Relaxed structures: CoRe on amorphous Al2O3

The learned potential PET-MAD made the oxide and the electrode by melting and quenching. DFT then relaxed the atoms toward forces of 0.1 eV/Å.

A periodic stack of oxide and electrode (Al58Co47O87Re47), relaxed in r2SCAN:
239
Lattice="10.5 0 0 0 10.5 0 0 0 26.4536" pbc="T T T"
O 7.447 8.455 0.26
Al 9.861 3.279 0.408
O 1.657 5.908 0.613
O 6.893 5.838 0.778
Al 0.003 6.269 0.766
O 8.967 1.847 1.102
O 1.143 3.105 1.102
O 3.966 4.582 1.19
O 4.303 1.66 1.271
O 6.458 3.351 1.337
Al 7.195 1.738 1.423
O 2.176 9.436 1.379
O 9.725 4.801 1.467
Al 9.783 0.337 1.59
Al 4.785 10.302 1.578
O 6.539 0.118 1.657
Al 4.805 3.188 1.955
Al 2.597 5.396 1.96
O 10.483 7.601 2.012
O 5.354 8.466 1.99
Al 7.103 8.933 1.958
O 0.706 0.937 2.322
Al 1.605 8.174 2.424
Al 6.881 5.841 2.566
O 2.883 7.017 2.709
O 8.741 9.753 2.681
Al 2.199 0.15 2.931
Al 1.245 2.693 2.855
O 7.682 7.422 2.852
Al 9.468 4.521 3.214
Al 4.537 7.459 3.186
O 3.955 10.306 3.156
O 7.569 1.858 3.335
O 2.016 4.436 3.353
O 7.741 4.547 3.392
O 5.325 5.888 3.357
Al 9.328 7.662 3.396
O 5.21 3.204 3.656
O 2.376 1.718 3.817
O 10.302 3.105 3.85
O 1.355 9.29 3.801
O 9.834 6.017 3.974
Al 8.001 0.323 4.085
Al 7.034 3.228 4.41
O 4.591 8.284 4.742
Al 4.815 10.051 4.712
O 6.53 10.198 4.669
Al 4.677 4.494 4.76
O 9.591 0.447 4.955
O 9.746 8.145 5.079
Al 2.159 4.834 5.179
Al 0.256 9.579 5.204
O 3.593 5.875 5.253
Al 9.972 2.158 5.404
Al 2.747 1.846 5.545
O 3.298 3.509 5.583
O 6.168 4.301 5.647
O 8.368 2.853 5.703
Al 9.879 6.415 5.718
O 3.675 0.332 5.88
O 0.836 5.493 6.087
Al 4.328 7.216 6.106
O 1.071 2.009 6.176
O 8.389 5.987 6.486
O 1.301 9.596 6.549
Al 6.775 5.259 6.986
O 5.733 6.697 7.019
O 3.479 8.078 7.301
Al 2.954 9.762 7.32
Re 8.686 3.299 7.765
Co 0.898 5.038 8.049
Co 6.81 1.594 8.213
Co 0.673 10.182 8.21
Re 0.722 1.995 8.285
Co 7.011 7.843 8.342
Re 8.667 5.741 8.64
Co 4.706 7.172 8.78
Co 5.082 10.358 8.945
Re 7.545 9.974 9.018
Co 4.682 2.224 9.116
Re 2.573 3.512 9.12
Re 2.53 6.363 9.342
Re 9.002 1.623 9.534
Re 2.756 0.614 9.614
Re 6.915 3.57 9.637
Co 9.477 8.741 9.578
Re 0.092 6.634 9.905
Co 1.356 8.694 9.936
Re 10.309 3.905 9.978
Re 6.643 6.173 10.102
Co 4.67 4.511 10.179
Co 3.667 8.743 10.318
Co 0.175 0.127 10.393
Co 6.51 1.293 10.491
Re 6.132 8.756 10.661
Co 8.52 4.928 11.061
Re 1.357 2.176 11.182
Re 2.12 4.776 11.24
Co 4.623 0.084 11.304
Re 4.428 6.663 11.259
Co 8.342 7.381 11.33
Re 3.975 2.461 11.468
Re 8.344 10.306 11.583
Co 8.421 2.523 11.678
Re 2.129 7.369 12.022
Re 2.196 10.13 11.975
Co 0.011 5.95 12.104
Re 10.428 8.739 12.109
Re 6.447 4.068 12.222
Co 6.246 7.033 12.741
Re 10.416 0.884 12.829
Co 6.468 1.562 12.88
Re 10.253 3.661 12.895
Re 4.013 4.687 12.869
Co 4.118 8.752 12.876
Co 6.254 9.737 12.927
Re 8.332 5.691 13.291
Re 4.092 0.667 13.54
Re 8.222 8.402 13.546
Re 2.245 2.792 13.686
Co 1.599 5.341 13.87
Co 10.369 7.124 14.124
Co 1.775 8.536 14.088
Co 5.148 2.918 14.242
Co 7.907 3.265 14.196
Co 3.852 6.822 14.159
Re 8.213 0.533 14.327
Co 1.739 0.393 14.575
Re 6.004 5.325 14.586
Co 5.935 8.25 14.796
Co 10.17 9.498 14.759
Re 10.269 2.155 15.073
Co 3.583 4.635 15.216
Re 9.87 4.816 15.332
Re 5.802 0.304 15.359
Re 3.654 9.184 15.434
Re 7.84 6.791 15.628
Re 3.517 1.712 15.913
Re 2.108 6.688 15.911
Co 7.909 9.201 15.953
Re 1.685 3.671 16.206
Co 10.276 7.312 16.331
Co 7.521 4.294 16.387
Re 7.677 1.946 16.48
Re 5.017 6.727 16.558
Re 5.161 3.708 16.733
Re 1.279 9.276 16.676
Co 9.476 0.3 16.818
Re 1.229 1.307 17.083
Co 5.416 9.164 17.145
Co 5.463 1.445 17.475
Re 9.662 3.183 17.48
Co 0.743 5.369 17.496
Co 3.31 5.293 17.553
Co 3.325 10.483 17.607
Re 8.875 5.852 17.686
Co 3.257 8.043 17.664
Co 7.147 7.821 17.755
Co 6.335 5.375 18.029
Re 9.406 8.676 18.018
Co 7.285 10.304 17.952
Co 3.231 2.843 18.088
Co 1.048 7.379 18.343
Al 1.062 2.288 19.464
O 3.455 8.464 19.452
O 9.977 3.181 19.697
O 2.379 3.447 19.726
Al 8.346 4.246 19.808
Al 5.038 9.193 19.774
O 6.676 4.96 19.889
Al 2.238 5.238 19.993
O 6.662 10.13 19.974
O 9.336 8.396 20.143
O 6.001 7.636 20.207
O 1.425 6.992 20.277
Al 7.568 8.533 20.278
O 7.766 2.625 20.509
O 0.418 1.129 20.691
Al 5.537 5.986 20.67
Al 6.884 1.165 20.902
O 3.793 5.754 20.878
Al 10.269 7.117 20.944
O 9.416 5.504 20.951
Al 9.39 1.969 21.068
Al 2.898 8.192 21.1
O 4.399 9.358 21.506
O 8.441 0.54 21.699
O 1.683 9.309 21.699
O 5.397 1.282 21.774
O 1.566 4.859 21.838
Al 1.315 0.484 22.036
O 7.566 8.385 22.113
Al 10.374 4.64 22.207
O 2.458 1.672 22.35
O 9.836 2.982 22.472
O 6.015 5.861 22.453
Al 4.057 2.086 22.627
Al 3.108 5.329 22.583
O 2.802 7.307 22.718
O 4.357 3.823 22.756
O 10.457 7.381 22.771
Al 8.299 9.82 22.975
Al 5.11 10.125 22.976
Al 6.466 7.438 23.138
Al 1.28 8.555 23.27
Al 5.934 4.312 23.398
O 7.212 3.087 23.537
O 0.48 10.334 23.534
O 6.77 10.423 23.632
O 9.563 5.089 23.744
O 5.105 8.368 23.785
O 4.465 1.011 24.053
Al 9.067 3.28 24.109
Al 9.248 6.826 24.103
O 8.965 8.792 24.233
Al 7.099 1.475 24.389
O 3.204 5.59 24.362
Al 3.659 7.401 24.424
O 8.857 1.337 24.458
O 7.372 6.797 24.536
O 2.272 8.561 24.858
Al 10.471 0.751 24.986
O 5.69 4.5 25.169
O 0.21 2.734 25.267
O 3.444 3.029 25.596
O 1.684 0.778 25.765
Al 4.556 1.458 25.823
O 8.502 3.808 25.801
Al 4.027 4.889 25.778
O 9.784 7.072 25.848
O 4.656 6.836 25.888
Al 9 8.689 25.939
O 6.36 1.679 25.95
Al 1.837 2.522 26.023
Al 6.4 7.111 26.065
Al 2.531 9.774 26.132
O 4.224 10.184 26.323
Al 6.941 4.269 26.377
O 9.915 10.093 26.439

A periodic stack of oxide and electrode (Al58Co47O87Re47), relaxed in r2SCAN:
239
Lattice="10.5 0 0 0 10.5 0 0 0 26.8924" pbc="T T T"
Al 2.765 6.257 0.191
O 6.164 3.667 0.303
Al 0.261 0.851 0.42
O 8.896 4.792 0.401
Al 5.75 1.974 0.541
O 3.443 4.502 0.489
O 6.173 6.143 0.526
O 3.983 1.667 0.628
O 1.666 10.234 0.784
Al 2.773 2.942 0.858
Al 3.479 10.444 0.904
O 1.018 6.219 1.09
Al 5.569 7.788 1.13
Al 7.262 4.916 1.23
Al 0.978 8.093 1.184
O 9.64 8.352 1.307
O 3.893 7.131 1.391
Al 10.049 5.435 1.657
O 4.838 9.662 1.729
O 10.118 1.457 1.949
O 6.229 1.444 2.163
O 8.57 6.219 2.401
O 2.312 2.709 2.53
O 6.536 7.901 2.619
O 8.086 9.948 2.618
Al 6.277 10.154 2.723
O 0.097 4.3 2.837
Al 8.402 8.106 2.764
O 1.846 8.261 2.771
O 7.049 4.241 2.879
Al 0.578 2.632 2.981
Al 3.239 7.032 3.066
Al 9.254 0.662 3.417
Al 6.445 2.658 3.449
O 3.056 5.378 3.423
Al 3.084 3.74 3.825
Al 7.841 5.543 3.99
O 4.719 2.89 4.131
O 7.889 1.844 4.183
O 0.138 1.564 4.293
Al 0.945 8.478 4.336
O 4.291 7.655 4.403
O 10.044 9.631 4.375
O 6.061 9.686 4.4
O 0.628 6.807 4.54
O 8.138 7.533 4.471
Al 6.131 7.776 4.51
Al 0.44 5.1 4.709
O 1.572 3.632 4.893
O 9.165 4.836 4.853
O 6.355 5.882 5.012
O 2.111 9.105 5.521
Al 0.849 2.155 5.828
O 2.856 1.528 5.877
Al 4.482 2.255 5.851
Al 3.518 8.099 5.934
Al 7.911 2.01 6.023
O 5.973 1.382 6.128
Al 6.254 10.114 6.113
Al 9.802 10.109 6.145
Al 8.31 7.589 6.259
O 8.156 0.239 6.358
O 9.672 2.684 6.4
O 6.652 8.294 6.381
O 7.388 3.667 6.542
O 4.568 3.881 6.564
Al 9.13 4.431 6.612
Al 6.119 4.965 6.595
O 4.366 9.585 6.602
O 0.7 0.514 6.747
Al 2.53 10.471 6.732
O 0.372 5.143 6.752
O 2.951 6.724 6.843
O 9.674 8.518 6.858
O 8.358 6.042 6.996
Al 1.451 6.223 7.662
Co 6.19 7.52 8.191
Re 4.106 3.988 8.513
Co 3.907 6.598 8.642
Re 4.522 9.272 8.741
Co 1.008 0.128 8.779
Co 7.774 3.604 8.872
Co 10.442 4.571 8.854
Co 8.467 6.181 8.884
Co 2.132 8.431 8.909
Re 9.893 8.489 8.922
Co 7.709 1.013 8.954
Co 1.596 2.787 9.111
Re 3.533 1.282 9.333
Re 6.099 5.306 9.255
Co 2.251 5.069 9.569
Co 9.928 2.371 9.748
Re 7.405 8.837 9.771
Co 5.483 2.897 10.183
Re 9.449 0.058 10.271
Re 5.793 0.38 10.25
Re 0.354 6.628 10.287
Co 5.222 7.561 10.367
Re 8.868 4.66 10.831
Co 0.921 9.122 10.805
Re 3.047 3.215 10.92
Co 4.297 5.17 10.879
Co 7.326 6.54 10.889
Re 2.83 7.125 10.927
Re 3.371 9.595 10.919
Re 1.38 1.076 10.971
Re 7.79 2.271 10.995
Co 0.734 4.151 11.118
Re 9.194 8.119 11.691
Co 3.836 1.305 12.018
Re 6.489 4.367 11.998
Co 7.644 10.387 11.966
Co 6.686 8.318 12.106
Re 10.088 2.328 12.288
Co 6.039 1.76 12.535
Re 2.242 5.317 12.643
Co 5.274 6.41 12.61
Co 10.204 5.799 12.698
Re 5.149 9.867 12.81
Re 10.239 10.198 12.853
Re 1.212 7.835 12.996
Co 2.069 2.451 13.107
Re 4.361 3.743 13.245
Re 7.81 6.514 13.227
Co 3.577 8.071 13.259
Co 8.449 3.935 13.374
Re 2.339 10.385 13.451
Co 8.343 1.406 13.558
Co 0.383 3.856 13.982
Re 8.062 9.305 14.193
Co 9.782 7.57 14.336
Co 5.876 7.931 14.411
Co 0.365 1.433 14.486
Co 3.985 1.655 14.504
Co 6.237 0.439 14.572
Re 6.626 2.755 14.692
Re 3.839 6.086 14.67
Re 6.287 5.326 14.827
Co 2.532 3.95 14.933
Co 1.18 5.977 14.877
Re 9.237 5.341 15.202
Co 4.26 9.655 15.158
Co 10.475 9.689 15.254
Co 9.112 2.864 15.444
Re 2.238 8.228 15.572
Co 8.336 0.673 15.746
Co 4.724 3.764 15.943
Re 2.215 0.421 15.994
Re 7.696 7.253 16.035
Re 0.584 4.022 16.584
Re 4.777 7.476 16.612
Re 6.355 9.569 16.625
Re 5.092 1.266 16.707
Co 10.431 7.167 16.66
Re 10.371 1.263 16.924
Re 2.772 2.638 17.03
Re 3.001 5.351 16.988
Re 7.149 3.239 17.094
Re 8.936 9.273 17.189
Co 0.841 9.368 17.389
Co 3.629 9.479 17.518
Re 6.069 5.45 17.601
Re 8.722 5.627 17.766
Co 7.679 0.936 17.932
Re 2.104 7.449 17.964
Re 9.47 3.212 18.251
Co 7.125 7.865 18.319
Re 4.903 3.174 18.384
Co 0.786 5.578 18.472
Co 9.721 7.552 18.83
O 3.072 8.547 19.385
Al 9.962 0.762 19.544
O 10.134 2.62 20.056
O 6.212 7.695 20.062
O 1.623 5.219 20.244
O 0.395 9.813 20.215
Al 5.807 5.108 20.261
Al 4.462 7.75 20.326
O 5.356 3.287 20.359
O 4.271 5.976 20.69
Al 0.364 6.377 20.772
O 9.306 7.466 20.849
Al 2.02 9.247 20.814
O 8.794 0.44 20.881
Al 7.498 7.291 21.185
Al 9.381 9.303 21.321
Al 2.989 4.867 21.403
Al 0.294 3.311 21.55
O 1.466 7.662 21.495
O 4.018 8.894 21.57
O 6.509 0.9 21.795
O 6.889 5.695 21.771
O 2.03 3.316 21.866
Al 5.525 2.392 21.987
O 10.306 5.042 22.037
O 7.681 8.741 22.155
O 2.091 10.448 22.168
Al 8.244 1.577 22.267
O 10.042 1.997 22.595
O 7.168 3.094 22.639
O 4.353 3.871 22.567
O 4.208 1.327 22.826
O 10.133 9.596 22.876
Al 3.786 10.008 22.901
Al 6.782 10.05 22.876
O 2.848 5.839 22.983
Al 2.09 7.389 23.117
Al 0.702 0.535 23.195
Al 3.031 2.59 23.162
Al 7.021 4.718 23.334
Al 10.196 5.543 23.715
O 7.976 0.52 23.829
O 0.48 7.113 23.916
O 5.444 9.686 23.949
O 2.919 8.686 23.952
O 1.651 1.759 24.057
Al 3.984 5.013 24.099
O 8.514 5.177 24.246
Al 10.196 8.688 24.373
O 5.744 4.855 24.606
O 3.042 3.613 24.716
O 0.299 4.425 24.997
O 0.832 9.952 24.981
Al 1.431 3.071 25.182
O 8.924 8.2 25.371
Al 8.108 1.078 25.488
Al 2.34 9.203 25.537
O 8.828 2.577 25.6
O 3.846 6.088 25.614
Al 9.115 4.212 25.656
Al 5.603 9.847 25.703
O 6.407 0.919 26.141
O 3.886 9.855 26.158
Al 5.134 5.03 26.428
O 9.171 0.145 26.624
O 1.933 7.864 26.567
O 1.288 2.381 26.816
O 6.638 8.816 26.813
Al 8.539 8.96 26.838

A periodic stack of oxide and electrode (Al58Co47O87Re47), relaxed in r2SCAN:
239
Lattice="10.5 0 0 0 10.5 0 0 0 27.0482" pbc="T T T"
O 10.255 7.086 0.031
O 4.372 2.026 0.089
O 6.089 10.226 0.258
O 6.661 2.968 0.422
Al 5.014 3.628 0.419
Al 5.821 8.528 0.489
O 0.518 1.393 0.628
Al 0.677 3.139 0.842
Al 2.489 5.043 0.898
O 7.538 7.956 0.881
O 0.451 9.365 1.031
Al 6.01 1.216 1.096
O 4.374 8.352 1.456
Al 8.012 3.171 1.596
O 2.241 3.431 1.696
Al 0.402 7.642 1.703
O 9.766 3.689 1.799
O 1.759 6.34 1.839
Al 0.97 0.29 2.015
O 7.696 1.481 2.077
O 4.747 3.942 2.152
O 7.567 4.604 2.463
O 9.417 6.761 2.491
O 4.968 1.277 2.597
O 2.547 0.729 2.712
Al 3.514 2.51 2.662
O 6.097 6.757 2.664
Al 7.772 7.532 2.661
Al 5.928 5.005 2.923
Al 4.577 7.603 2.989
Al 9.556 5.06 3.138
Al 8.427 0.417 3.241
O 10.22 0.506 3.261
O 1.132 8.24 3.311
O 7.855 9.253 3.297
Al 4.047 0.067 3.549
Al 1.883 6.592 3.662
O 3.635 6.369 3.874
O 0.645 5.342 4.111
O 4.604 8.947 4.131
O 3.331 2.961 4.388
O 5.833 4.98 4.65
O 7.79 7.141 4.639
O 8.774 4.519 4.682
O 8.44 0.85 5.007
Al 0.811 8.727 5.005
Al 10.287 0.655 5.088
Al 8.023 8.83 5.079
O 4.037 0.682 5.185
Al 7.41 5.559 5.255
O 0.326 2.412 5.356
O 9.699 9.213 5.42
O 1.374 10.354 5.494
Al 1.982 3.163 5.582
O 1.546 7.292 5.573
Al 4.32 5.47 5.657
Al 4.416 2.344 5.826
O 2.565 4.844 5.902
Al 1.051 5.709 5.944
Al 5.048 8.725 5.942
Al 9.519 3.534 5.961
O 6.683 9.545 5.993
O 6.02 1.916 6.357
O 4.96 6.989 6.416
Al 2.801 0.275 6.459
Al 7.394 0.814 6.577
O 4.79 3.988 6.716
O 2.797 2.075 6.799
O 8.243 2.705 6.777
O 0.086 4.605 6.829
O 7.343 5.092 6.891
O 3.675 9.329 6.855
Al 6.544 3.478 7.251
Co 7.154 5.885 8.512
Co 8.541 2.378 8.63
Co 0.956 4.183 8.564
Co 3.674 8.958 8.668
Co 4.531 4.226 8.77
Re 5.207 7.087 8.756
Co 2.622 2.246 8.864
Co 7.612 8.101 9.018
Re 9.916 8.727 9.231
Re 8.1 0.128 9.307
Co 2.9 6.067 9.272
Co 1.55 0.022 9.424
Co 6.179 1.663 9.407
Re 0.213 2.002 9.414
Co 1.761 8.132 9.571
Re 0.442 6.13 9.687
Re 4.003 0.421 9.929
Re 6.798 4.074 9.97
Co 9.483 4.201 10.099
Re 5.942 9.38 10.118
Co 8.704 6.45 10.277
Re 4.429 2.863 10.811
Re 2.012 3.945 10.769
Co 4.049 7.868 10.781
Re 4.631 5.463 10.884
Co 6.493 6.963 10.925
Re 8.194 2.24 11.032
Re 10.057 0.05 11.123
Co 8.076 9.03 11.317
Re 2.243 1.409 11.473
Re 10.254 7.91 11.503
Re 2.08 6.424 11.629
Re 2.104 9.303 11.599
Co 0.083 2.603 11.656
Re 5.999 0.983 11.938
Co 8.172 4.843 11.922
Co 4.262 9.877 12.24
Re 0.099 4.977 12.516
Re 6.301 3.616 12.623
Co 8.177 0.57 12.842
Co 8.362 6.969 12.807
Re 6.249 8.623 12.898
Re 3.646 4.708 13.09
Co 3.755 7.478 13.156
Re 0.72 0.591 13.378
Re 4.138 2.159 13.379
Co 1.581 3.107 13.431
Re 5.977 6.121 13.431
Re 9.098 2.839 13.536
Re 1.184 8.032 13.622
Re 9.247 9.102 13.68
Co 2.954 9.486 14.197
Co 1.755 5.815 14.278
Co 4.961 0.204 14.527
Re 6.849 1.938 14.619
Re 8.065 5.03 14.554
Co 7.133 9.996 14.764
Co 2.687 1.137 14.935
Co 5.284 3.931 14.886
Co 9.121 0.79 14.993
Co 7.485 7.61 14.987
Co 0.032 4.401 15.069
Re 9.966 6.841 15.151
Re 4.954 8.24 15.211
Co 0.616 2.058 15.409
Re 3.886 5.923 15.47
Re 0.746 9.854 15.608
Co 2.841 3.507 15.652
Co 2.326 7.842 15.855
Co 8.882 2.937 16.021
Re 4.731 1.993 16.434
Re 6.343 5.939 16.383
Re 8.833 9.203 16.395
Re 3.591 9.921 16.61
Co 6.792 3.562 16.692
Re 1.656 5.663 16.849
Co 6.376 9.2 16.936
Re 7.306 1.067 16.991
Re 8.997 5.215 17.146
Re 2.161 1.491 17.246
Co 4.608 4.359 17.235
Re 9.967 0.903 17.368
Re 0.389 3.414 17.373
Re 10.319 7.48 17.518
Co 4.82 7.469 17.63
Re 7.69 7.459 17.91
Co 1.399 9.687 17.9
Co 5.239 0.253 18.153
Co 2.599 3.748 18.219
Co 8.521 2.911 18.328
Re 2.399 7.565 18.362
Co 6.966 5.011 18.538
Co 5.997 2.59 18.551
Co 9.578 9.555 18.787
O 4.095 7.536 19.424
O 2.163 4.374 20.018
O 5.406 10.008 19.969
O 9.023 2.77 20.232
Al 1.692 6.046 20.228
Al 1.156 8.911 20.427
Al 7.474 3.44 20.544
O 5.974 2.345 20.643
O 7.441 5.265 20.595
Al 4.266 8.829 20.584
O 10.234 10.109 20.728
O 1.007 1.805 20.822
O 8.37 7.972 20.795
O 2.737 9.755 20.846
Al 6.276 0.587 20.974
Al 8.857 6.332 21.019
Al 9.756 1.431 21.081
O 0.101 5.993 21.228
O 7.984 0.463 21.263
Al 1.861 3.254 21.253
O 3.384 2.261 21.364
Al 2.35 0.81 21.456
Al 8.802 9.424 21.58
Al 4.832 3.168 21.756
O 4.988 4.922 21.778
O 2.508 6.281 21.983
O 4.617 8.15 22.207
O 0.791 8.421 22.332
Al 6.744 5.271 22.361
O 5.462 0.291 22.54
O 7.262 3.509 22.463
O 8.389 6 22.746
Al 4.186 6.346 22.688
Al 0.941 6.706 22.685
O 9.815 2.072 22.829
O 1.653 0.484 23.047
O 1.719 3.464 23.025
O 9.151 9.624 23.314
O 4.736 2.888 23.573
O 5.914 6.308 23.581
Al 4.893 9.336 23.646
Al 0.445 9.728 23.626
Al 8.392 2.731 23.655
Al 5.616 1.381 23.937
Al 0.922 1.937 23.89
Al 3.146 3.65 24.122
O 7.376 1.339 24.339
O 3.574 5.384 24.279
Al 9.054 5.638 24.31
O 0.304 6.123 24.3
O 6.617 9.046 24.332
O 3.805 8.228 24.631
Al 8.074 10.151 24.639
O 8.846 3.996 24.746
O 4.514 0.348 24.806
Al 6.613 7.338 24.792
O 0.064 0.808 24.958
O 2.427 2.369 25.127
O 0.855 8.862 25.107
O 8.227 6.885 25.323
Al 4.01 6.423 25.701
Al 2.487 8.705 25.694
Al 3.402 1.107 25.975
Al 0.834 6.199 26.024
O 8.955 9.615 26.097
O 5.556 7.22 26.214
O 2.404 6.987 26.302
Al 0.336 10.321 26.421
O 2.391 10.278 26.474
Al 8.777 7.952 26.68
O 1.112 4.602 26.812
O 4.006 4.995 26.924

A periodic stack of oxide and electrode (Al58Co47O87Re47), relaxed in r2SCAN:
239
Lattice="10.5 0 0 0 10.5 0 0 0 27.6287" pbc="T T T"
Al 3.489 1.304 0.144
O 4.392 2.832 0.14
O 5.428 7.536 0.337
Al 9.046 5.376 0.38
Al 1.829 5.552 0.442
O 4.848 10.487 0.444
Al 4.203 8.847 0.579
Al 9.598 9.682 0.611
Al 6.018 3.229 0.72
O 8.454 3.689 0.699
O 6.961 1.744 0.777
O 0.962 9.657 0.804
Al 6.559 0.06 0.872
O 9.613 0.903 0.948
O 7.919 6.507 0.889
O 0.166 5.16 0.956
O 2.018 7.197 1.093
Al 0.996 0.912 1.416
Al 6.342 6.448 1.492
O 5.537 4.811 1.577
Al 8.662 2.19 1.741
O 2.813 1.362 1.947
O 2.307 4.603 1.996
O 9.258 8.78 2.067
O 3.744 8.979 2.283
O 0.09 2.576 2.421
Al 0.583 4.292 2.525
Al 3.971 4.797 2.526
O 6.556 9.75 2.503
Al 2.657 7.63 2.69
O 3.967 6.456 3.121
O 6.634 7.165 3.102
Al 7.798 8.546 3.061
O 0.655 0.154 3.192
O 7.689 2.188 3.17
Al 10.453 9.044 3.383
Al 4.959 9.745 3.446
Al 3.443 1.993 3.474
O 4.317 3.572 3.722
O 4.885 0.977 3.834
O 1.289 7.892 3.781
Al 0.43 1.709 4.016
O 10.306 4.791 3.954
Al 5.271 7.016 4.285
Al 6.651 1.553 4.397
O 1.995 2.514 4.437
O 8.992 8.573 4.39
O 4.853 8.6 4.703
O 7.279 0.272 5.345
O 9.862 1.452 5.256
O 2.202 5.636 5.349
O 5.62 5.612 5.262
Al 4.994 3.957 5.405
Al 1.359 7.138 5.498
O 6.31 2.814 5.621
Al 9.862 4.944 5.632
Al 2.071 3.928 5.721
O 10.175 6.714 5.985
Al 8.906 8.003 6.074
Al 8.722 0.608 6.201
O 8.253 4.61 6.287
O 3.638 3.52 6.415
O 1.694 8.651 6.381
O 0.469 3.778 6.489
O 7.401 7.357 6.521
Al 6.888 5.752 6.581
O 9.43 9.547 6.78
Al 7.296 3.213 7.141
O 8.672 2.045 7.432
Al 0.59 9.694 7.354
O 0.77 0.95 7.521
O 6.093 4.514 7.582
Al 10.495 2.539 7.735
Co 2.87 8.894 7.943
Co 4.426 2.725 8.002
Re 3.85 0.71 8.863
Co 5.151 9.171 8.9
Co 3.439 4.651 9.049
Co 1.431 0.333 9.255
Re 4.005 7.011 9.341
Co 6.343 1.808 9.423
Co 8.591 2.588 9.438
Co 5.75 5.099 9.447
Co 2.042 2.689 9.506
Re 1.204 8.242 9.541
Co 1.668 5.933 9.608
Re 7.183 7.169 9.777
Co 8.039 4.803 10.14
Re 9.692 6.614 10.11
Re 7.091 9.726 10.069
Re 0.089 4.026 10.152
Re 9.569 9.401 10.239
Co 3.306 9.32 10.277
Re 4.396 2.844 10.423
Co 5.076 0.355 10.896
Re 0.118 1.555 10.979
Co 2.801 1.037 11.157
Re 7.95 1.2 11.319
Re 5.259 8.193 11.296
Re 4.001 5.341 11.356
Co 1.264 9.772 11.498
Co 6.402 3.284 11.603
Re 2.46 7.466 11.584
Co 8.903 3.317 11.711
Co 1.005 5.571 11.808
Re 2.178 3.353 11.863
Re 6.459 5.766 11.876
Re 7.996 8.01 12.089
Co 0.015 7.804 12.263
Re 9.152 5.655 12.397
Co 6.67 10.081 12.609
Re 9.537 10.098 12.689
Re 3.835 9.722 12.906
Re 4.446 1.76 12.972
Re 1.388 1.165 13.269
Co 6.811 1.83 13.472
Re 0.221 3.807 13.52
Re 4.08 7.068 13.503
Co 9.301 1.862 13.597
Co 7.735 4.021 13.65
Co 2.517 5.244 13.599
Re 5.062 4.26 13.656
Co 6.175 8.118 13.79
Re 1.615 8.811 13.841
Re 0.212 6.354 14.393
Re 2.803 3.01 14.499
Co 9.3 8.378 14.453
Re 7.801 6.372 14.604
Co 7.933 10.417 14.672
Re 5.54 0.107 14.78
Re 10.378 0.061 15.133
Co 5.348 6.432 15.316
Re 2.78 0.321 15.365
Co 2.652 6.811 15.409
Co 5.024 2.328 15.536
Co 4.267 8.696 15.523
Re 8.008 2.261 15.614
Co 9.213 4.528 15.693
Re 0.287 2.463 15.813
Re 6.508 4.339 15.841
Re 1.438 4.771 16.008
Re 6.964 8.457 16.048
Co 3.954 4.635 16.078
Re 1.006 8.422 16.223
Re 9.484 6.882 16.683
Co 7.017 0.348 16.98
Re 9.065 9.506 17.032
Re 2.831 2.44 17.061
Co 6.819 6.425 17.219
Re 4.55 0.455 17.368
Re 4.084 6.748 17.401
Re 1.112 0.309 17.475
Co 2.975 9.084 17.55
Co 6.522 2.599 17.673
Co 1.545 6.675 17.734
Re 9.123 1.995 17.824
Co 0.042 4.729 17.847
Co 5.438 8.696 17.786
Re 8.116 4.356 17.88
Co 5.392 4.684 18.015
Re 2.854 4.669 18.351
Co 0.932 2.614 18.506
Co 0.359 8.762 18.526
Co 4.526 2.636 18.771
Co 8.351 0.159 19.001
Co 2.715 0.803 19.028
Co 6.058 0.72 19.062
O 8.541 5.301 19.588
Al 9.595 6.729 19.98
O 3.567 3.727 20.238
Al 9.68 4.002 20.205
O 0.281 8.049 20.297
O 0.133 2.511 20.717
Al 2.032 2.677 20.742
O 2.503 0.973 20.941
O 0.113 5.403 20.894
O 8.579 0.249 20.968
O 8.303 7.579 21.016
O 6.165 5.636 21.108
Al 4.6 4.787 21.253
O 8.358 3.378 21.425
Al 9.213 1.786 21.516
Al 8.643 9.178 21.743
Al 1.605 5.419 21.846
O 3.345 5.969 21.759
Al 0.981 8.409 21.814
Al 6.853 7.073 22.041
O 2.619 8.991 22.015
Al 7.103 4.428 22.058
Al 3.218 0.226 22.341
O 1.884 3.718 22.262
O 5.53 3.632 22.433
Al 3.456 7.508 22.739
O 5.24 7.63 22.685
O 10.204 9.293 22.652
O 1.245 6.91 22.786
O 7.314 8.89 22.87
O 3.483 1.838 23.132
O 7.588 5.764 23.216
O 9.419 1.752 23.279
O 4.32 10.02 23.547
Al 5.766 9.047 23.649
Al 5.098 2.377 23.686
Al 2.601 3.366 23.911
O 6.533 1.457 24.07
O 10.056 4.822 24.133
Al 10.123 3.062 24.345
O 2.252 5.144 24.393
Al 10.242 9.18 24.432
Al 8.176 1.148 24.461
Al 0.745 6.187 24.468
O 9.859 7.391 24.529
O 3.175 7.743 24.492
Al 8.599 6.086 24.695
O 1.245 2.478 24.768
O 4.181 3.372 24.867
O 1.157 10.006 25.041
O 8.716 10.013 24.97
Al 3.65 9.421 25.274
O 5.441 8.849 25.417
O 8.838 2.462 25.525
Al 3.076 6.255 25.578
O 7.49 7.3 25.631
O 4.87 5.935 25.687
Al 1.709 1.031 25.752
O 3.422 0.619 25.941
O 1.356 6.711 26.236
Al 5.818 7.289 26.182
Al 8.314 8.742 26.204
O 8.78 5.135 26.254
Al 4.559 4.17 26.385
Al 8.036 3.57 26.58
O 6.339 3.872 26.69
O 9.956 8.552 26.865
O 3.075 8.675 26.878
O 3.086 5.029 27.001
Al 1.319 8.282 27.315
O 1.651 1.541 27.436
O 7.746 9.643 27.586
